Relaxed structures: Fm-3m Au(111) on Cmcm HfGe2(021)

9 cells of Au(111) on 2 of HfGe2(021), with [2-31] along [100]; the film is strained by −0.5% and −3.7% in the plane and +2.8% along its normal. The learned potential PET-MAD placed the film on the substrate, for up to three pairs of terminations. DFT then relaxed up to 6 Å on each side of the interface, with the rest of the substrate held and the rest of the film rigid, and the same atoms of each slab alone.

The interface (Au45Ge32Hf16), relaxed in r2SCAN+rVV10:
93
Lattice="-7.5595 0 0 1.8899 -8.3498 0 0 0 38.4" pbc="T T F"
Ge -3.776 -3.296 7.119
Ge 0.004 -3.296 7.119
Ge -3.775 -7.138 7.377
Ge 0.004 -7.138 7.377
Hf -5.669 -1.519 8.306
Hf -1.889 -1.519 8.306
Hf -5.671 -5.056 8.48
Hf -1.891 -5.056 8.48
Ge -5.667 -7.853 8.999
Ge -1.887 -7.853 8.999
Ge -3.781 -3.075 9.603
Ge -0.001 -3.075 9.603
Ge -3.781 -5.495 10.417
Ge -0.001 -5.495 10.417
Ge -5.669 -0.407 10.867
Ge -1.89 -0.407 10.867
Hf -5.671 -3.175 11.6
Hf -1.891 -3.175 11.6
Hf -5.671 -6.854 11.85
Hf -1.891 -6.854 11.85
Ge -3.78 -1.258 12.53
Ge 0 -1.258 12.53
Ge -3.78 -4.638 12.928
Ge 0 -4.638 12.928
Ge -3.78 -7.056 13.806
Ge 0 -7.056 13.806
Ge -5.67 -2.085 14.204
Ge -1.89 -2.085 14.204
Hf -5.674 -4.848 14.933
Hf -1.884 -4.845 14.942
Hf -3.787 -0.153 15.133
Hf -0.008 -0.155 15.13
Ge -3.773 -2.935 15.89
Ge 0.009 -2.932 15.881
Ge -3.779 -6.306 16.3
Ge 0.005 -6.321 16.326
Ge -1.902 -0.47 17.028
Ge -5.674 -0.422 17.054
Ge -1.869 -3.771 17.689
Ge -5.681 -3.743 17.663
Hf -5.647 -6.586 18.278
Hf -1.909 -6.581 18.277
Hf -3.791 -1.782 18.496
Hf -0.029 -1.772 18.487
Ge -3.786 -4.636 19.192
Ge 0.052 -4.618 19.282
Ge -3.776 -8.304 19.506
Ge -0.004 -8.167 19.468
Au -1.966 -1.929 20.82
Au -3.427 -6.421 21.311
Au -6.815 -2.729 21.268
Au -6.125 -5.556 21.363
Au -5.61 -8.321 21.488
Au -1.355 -4.565 21.463
Au -4.074 -3.625 21.47
Au -4.649 -0.959 21.58
Au -0.782 -7.3 21.695
Au -5.049 -6.717 23.846
Au -5.684 -3.94 23.837
Au -0.868 -3.008 23.81
Au -2.943 -4.89 23.87
Au -3.549 -2.11 23.881
Au -6.333 -1.194 23.882
Au -1.473 -0.264 23.892
Au -2.363 -7.668 23.954
Au -0.203 -5.779 23.953
Au -3.955 -7.983 26.296
Au 0.875 -7.055 26.296
Au -1.855 -6.128 26.296
Au -4.585 -5.2 26.296
Au 0.245 -4.272 26.296
Au -2.485 -3.344 26.296
Au -5.215 -2.417 26.296
Au -0.385 -1.489 26.296
Au -3.115 -0.561 26.296
Au -5.567 -8.293 28.741
Au -0.737 -7.366 28.741
Au -3.467 -6.438 28.741
Au -6.197 -5.51 28.741
Au -1.367 -4.582 28.741
Au -4.097 -3.655 28.741
Au -6.827 -2.727 28.741
Au -1.997 -1.799 28.741
Au -4.727 -0.872 28.741
Au -2.348 -7.668 31.25
Au -5.078 -6.74 31.25
Au -0.248 -5.812 31.25
Au -2.978 -4.884 31.25
Au -5.708 -3.957 31.25
Au -0.878 -3.029 31.25
Au -3.608 -2.101 31.25
Au -6.338 -1.173 31.25
Au -1.508 -0.246 31.25

The strained slab of Fm-3m Au(111) alone (Au45), relaxed in r2SCAN+rVV10:
45
Lattice="-7.5595 0 0 1.8899 -8.3498 0 0 0 23.04" pbc="T T F"
Au -5.433 -8.281 6.635
Au -0.603 -7.353 6.636
Au -3.333 -6.426 6.636
Au -6.063 -5.498 6.636
Au -1.233 -4.57 6.636
Au -3.963 -3.642 6.636
Au -6.693 -2.715 6.636
Au -1.863 -1.787 6.635
Au -4.593 -0.859 6.635
Au -2.268 -7.65 9.101
Au -4.998 -6.722 9.101
Au -0.168 -5.794 9.101
Au -2.898 -4.866 9.101
Au -5.628 -3.938 9.101
Au -0.798 -3.011 9.101
Au -3.528 -2.083 9.101
Au -6.258 -1.155 9.101
Au -1.428 -0.228 9.101
Au -3.934 -7.959 11.523
Au 0.895 -7.031 11.523
Au -1.834 -6.103 11.523
Au -4.564 -5.175 11.523
Au 0.265 -4.248 11.523
Au -2.464 -3.32 11.523
Au -5.194 -2.392 11.523
Au -0.365 -1.464 11.523
Au -3.094 -0.537 11.523
Au -5.546 -8.269 13.968
Au -0.716 -7.341 13.968
Au -3.446 -6.413 13.968
Au -6.176 -5.486 13.968
Au -1.346 -4.558 13.968
Au -4.076 -3.63 13.968
Au -6.806 -2.703 13.968
Au -1.976 -1.775 13.968
Au -4.706 -0.847 13.968
Au -2.328 -7.643 16.477
Au -5.057 -6.715 16.477
Au -0.228 -5.788 16.477
Au -2.957 -4.86 16.477
Au -5.687 -3.932 16.477
Au -0.858 -3.004 16.477
Au -3.587 -2.077 16.477
Au -6.317 -1.149 16.477
Au -1.488 -0.221 16.477
